Relaxed crystal structures

CrTi3S8 (R-3m), relaxed in r2SCAN+rVV10:
{"group": "R-3m", "cell": {"a": 6.735, "c": 17.757}, "sites": [["Cr", "3a", 0, 0, 0], ["Ti", "9e", 0.5, 0, 0], ["S", "6c", 0, 0, 0.2526], ["S", "18h", 0.165, 0.835, 0.0794]]}

CrZr3S8 (R-3m), relaxed in r2SCAN+rVV10:
{"group": "R-3m", "cell": {"a": 7.209, "c": 17.564}, "sites": [["Cr", "3a", 0, 0, 0], ["Zr", "9e", 0.5, 0, 0], ["S", "6c", 0, 0, 0.2493], ["S", "18h", 0.1591, 0.8409, 0.0802]]}

CrHf3S8 (R-3m), relaxed in r2SCAN+rVV10:
{"group": "R-3m", "cell": {"a": 7.136, "c": 17.612}, "sites": [["Cr", "3a", 0, 0, 0], ["Hf", "9e", 0.5, 0, 0], ["S", "6c", 0, 0, 0.25], ["S", "18h", 0.1605, 0.8395, 0.08]]}

CrTi3Se8 (R-3m), relaxed in r2SCAN+rVV10:
{"group": "R-3m", "cell": {"a": 7.005, "c": 18.825}, "sites": [["Cr", "3a", 0, 0, 0], ["Ti", "9e", 0.5, 0, 0], ["Se", "6c", 0, 0, 0.2512], ["Se", "18h", 0.1653, 0.8347, 0.0812]]}

CrZr3Se8 (R-3m), relaxed in r2SCAN+rVV10:
{"group": "R-3m", "cell": {"a": 7.422, "c": 18.82}, "sites": [["Cr", "3a", 0, 0, 0], ["Zr", "9e", 0.5, 0, 0], ["Se", "6c", 0, 0, 0.2478], ["Se", "18h", 0.1599, 0.8401, 0.0821]]}

TiS2 (P-3m1), relaxed in rev-vdW-DF2:
{"group": "P-3m1", "cell": {"a": 3.391, "c": 5.668}, "sites": [["Ti", "1a", 0, 0, 0], ["S", "2d", "1/3", "2/3", 0.2511]]}
